Relaxed surfaces of Pd6Bi11Tl (Cm)

Miller indices refer to the conventional cell with roughly a = 12.9 Å, b = 12.9 Å, c = 5.7 Å, beta = 103.7°. A slab's termination, or an adsorbate's site, needn't be the most stable one. Unless it was free, the lattice is the bulk crystal's, which may come from another functional.

A (100) slab (22 Bi, 12 Pd and 2 Tl atoms), relaxed in RPBE with the first 22 atoms held:
36
Lattice="5.7544 0 0 0 13.1821 0 0 0 25.3904" pbc="T T F"
Tl 2.798 0 5.898
Bi 3.012 4.383 6.148
Bi 3.012 8.799 6.148
Bi 5.614 6.591 6.903
Bi 5.642 2.132 7.081
Bi 5.642 11.05 7.081
Pd 2.699 6.591 7.897
Pd 2.663 2.235 8.016
Pd 2.663 10.947 8.016
Pd 4.57 4.394 8.531
Pd 4.57 8.788 8.531
Pd 4.469 0 8.623
Bi 1.547 4.45 9.415
Bi 1.547 8.732 9.415
Bi 1.545 0 9.454
Bi 4.341 6.591 10.374
Bi 4.277 2.249 10.48
Bi 4.277 10.933 10.48
Bi 1.502 2.237 12.434
Tl 1.456 6.591 12.41
Bi 1.502 10.945 12.434
Bi 4.236 0 13.438
Bi 4.245 4.459 13.574
Bi 4.245 8.723 13.574
Pd 1.264 0 14.286
Pd 1.228 4.363 14.409
Pd 1.228 8.819 14.409
Pd 3.105 2.192 14.913
Pd 3.105 10.99 14.913
Pd 3.06 6.591 15.054
Bi 0.169 2.151 15.923
Bi 0.169 11.031 15.923
Bi 0.15 6.591 15.967
Bi 2.838 0 16.717
Bi 2.8 4.332 16.777
Bi 2.8 8.85 16.777

A (100) slab with CO2H added as an adsorbate (22 Bi, 1 C, 1 H, 2 O, 12 Pd and 2 Tl atoms), relaxed in RPBE with the first 24 atoms held:
40
Lattice="5.7544 0 0 0 13.1821 0 0 0 25.3904" pbc="T T F"
Bi 2.805 4.338 6.131
Bi 2.805 8.844 6.131
Bi 2.842 0 6.183
Bi 0.147 6.591 6.937
Bi 0.167 2.152 6.974
Bi 0.167 11.03 6.974
Pd 3.062 6.591 7.857
Pd 3.108 2.196 7.988
Pd 3.108 10.986 7.988
Pd 1.222 4.361 8.49
Pd 1.222 8.821 8.49
Pd 1.265 0 8.606
Bi 4.241 4.46 9.357
Bi 4.241 8.722 9.357
Bi 4.236 0 9.453
Bi 1.502 2.237 10.457
Tl 1.456 6.591 10.48
Bi 1.502 10.945 10.457
Bi 4.277 2.249 12.41
Bi 4.277 10.933 12.41
Bi 4.341 6.591 12.516
Bi 1.545 0 13.436
Bi 1.547 4.45 13.475
Bi 1.547 8.732 13.475
Pd 4.462 0.017 14.255
Pd 4.565 4.357 14.366
Pd 4.548 8.783 14.49
Pd 2.661 2.224 14.863
Pd 2.698 10.968 14.897
Pd 2.743 6.588 15.006
Bi 5.651 2.121 15.813
Bi 5.657 11.098 15.751
Bi 5.647 6.5 15.913
Bi 2.845 4.367 16.712
Bi 2.725 8.822 16.843
Tl 2.777 13.178 17.022
C 4.396 8.838 18.631
O 5.205 7.984 18.946
O 4.19 9.96 19.412
H 4.796 9.877 20.184

A (100) slab with CO2H added as an adsorbate (22 Bi, 1 C, 1 H, 2 O, 12 Pd and 2 Tl atoms), relaxed in RPBE with the first 22 atoms held:
40
Lattice="5.7544 0 0 0 13.1821 0 0 0 25.3904" pbc="T T F"
Tl 2.798 0 5.898
Bi 3.012 4.383 6.148
Bi 3.012 8.799 6.148
Bi 5.614 6.591 6.903
Bi 5.642 2.132 7.081
Bi 5.642 11.05 7.081
Pd 2.699 6.591 7.897
Pd 2.663 2.235 8.016
Pd 2.663 10.947 8.016
Pd 4.57 4.394 8.531
Pd 4.57 8.788 8.531
Pd 4.469 0 8.623
Bi 1.547 4.45 9.415
Bi 1.547 8.732 9.415
Bi 1.545 0 9.454
Bi 4.341 6.591 10.374
Bi 4.277 2.249 10.48
Bi 4.277 10.933 10.48
Bi 1.502 2.237 12.434
Tl 1.456 6.591 12.41
Bi 1.502 10.945 12.434
Bi 4.236 0 13.438
Bi 4.296 8.734 13.477
Bi 4.239 4.505 13.551
Pd 1.277 0.026 14.273
Pd 1.217 4.351 14.421
Pd 1.249 8.85 14.552
Pd 3.114 2.213 14.885
Pd 3.106 11.003 14.934
Pd 3.031 6.611 15.041
Bi 0.163 2.136 15.919
Bi 0.142 6.558 15.925
Bi 0.148 11.123 15.86
Bi 2.927 0.036 16.691
Bi 2.881 4.352 16.742
Bi 3.025 8.828 16.864
C 1.367 8.866 18.664
O 0.524 9.712 18.906
O 1.61 7.817 19.523
H 0.993 7.926 20.283

A (100) slab with CO2H added as an adsorbate (22 Bi, 1 C, 1 H, 2 O, 12 Pd and 2 Tl atoms), relaxed in RPBE with the first 24 atoms held:
40
Lattice="5.7544 0 0 0 13.1821 0 0 0 25.3904" pbc="T T F"
Bi 2.805 4.338 6.131
Bi 2.805 8.844 6.131
Bi 2.842 0 6.183
Bi 0.147 6.591 6.937
Bi 0.167 2.152 6.974
Bi 0.167 11.03 6.974
Pd 3.062 6.591 7.857
Pd 3.108 2.196 7.988
Pd 3.108 10.986 7.988
Pd 1.222 4.361 8.49
Pd 1.222 8.821 8.49
Pd 1.265 0 8.606
Bi 4.241 4.46 9.357
Bi 4.241 8.722 9.357
Bi 4.236 0 9.453
Bi 1.502 2.237 10.457
Tl 1.456 6.591 10.48
Bi 1.502 10.945 10.457
Bi 4.277 2.249 12.41
Bi 4.277 10.933 12.41
Bi 4.341 6.591 12.516
Bi 1.545 0 13.436
Bi 1.547 4.45 13.475
Bi 1.547 8.732 13.475
Pd 4.465 0.01 14.274
Pd 4.573 4.366 14.367
Pd 4.549 8.792 14.511
Pd 2.656 2.228 14.862
Pd 2.688 10.973 14.864
Pd 2.739 6.579 14.991
Bi 5.644 2.125 15.81
Bi 5.683 11.099 15.769
Bi 5.657 6.514 15.943
Bi 2.883 4.369 16.72
Bi 2.684 8.802 16.782
Tl 2.767 13.116 17.126
O 4.288 8.413 18.573
O 3.848 10.614 18.908
C 4.371 9.525 19.227
H 4.979 9.461 20.159

A (100) slab with CO2H added as an adsorbate (22 Bi, 1 C, 1 H, 2 O, 12 Pd and 2 Tl atoms), relaxed in RPBE with the first 24 atoms held:
40
Lattice="5.7544 0 0 0 13.1821 0 0 0 25.3904" pbc="T T F"
Bi 2.805 4.338 6.131
Bi 2.805 8.844 6.131
Bi 2.842 0 6.183
Bi 0.147 6.591 6.937
Bi 0.167 2.152 6.974
Bi 0.167 11.03 6.974
Pd 3.062 6.591 7.857
Pd 3.108 2.196 7.988
Pd 3.108 10.986 7.988
Pd 1.222 4.361 8.49
Pd 1.222 8.821 8.49
Pd 1.265 0 8.606
Bi 4.241 4.46 9.357
Bi 4.241 8.722 9.357
Bi 4.236 0 9.453
Bi 1.502 2.237 10.457
Tl 1.456 6.591 10.48
Bi 1.502 10.945 10.457
Bi 4.277 2.249 12.41
Bi 4.277 10.933 12.41
Bi 4.341 6.591 12.516
Bi 1.545 0 13.436
Bi 1.547 4.45 13.475
Bi 1.547 8.732 13.475
Pd 4.428 13.175 14.26
Pd 4.554 4.392 14.361
Pd 4.569 8.791 14.359
Pd 2.643 2.222 14.894
Pd 2.628 10.939 14.875
Pd 2.689 6.603 14.974
Bi 5.633 2.081 15.753
Bi 5.631 11.071 15.752
Bi 5.606 6.582 16.006
Bi 2.977 4.409 16.724
Bi 3.04 8.78 16.746
Tl 2.875 0.111 18.068
O 0.305 0.893 18.57
C 5.474 1.424 19.575
O 4.23 1.591 19.719
H 0.372 1.779 20.41
